Relaxed crystal structures

Li2MgGe (F-43m), relaxed in r2SCAN+rVV10:
{"group": "F-43m", "cell": {"a": 6.388}, "sites": [["Li", "4a", 0, 0, 0], ["Li", "4c", 0.25, 0.25, 0.25], ["Mg", "4b", 0.5, 0.5, 0.5], ["Ge", "4d", 0.75, 0.75, 0.75]]}

NiAlGe (F-43m), relaxed in r2SCAN+rVV10:
{"group": "F-43m", "cell": {"a": 5.578}, "sites": [["Ni", "4a", 0, 0, 0], ["Al", "4c", 0.25, 0.25, 0.25], ["Ge", "4d", 0.75, 0.75, 0.75]]}
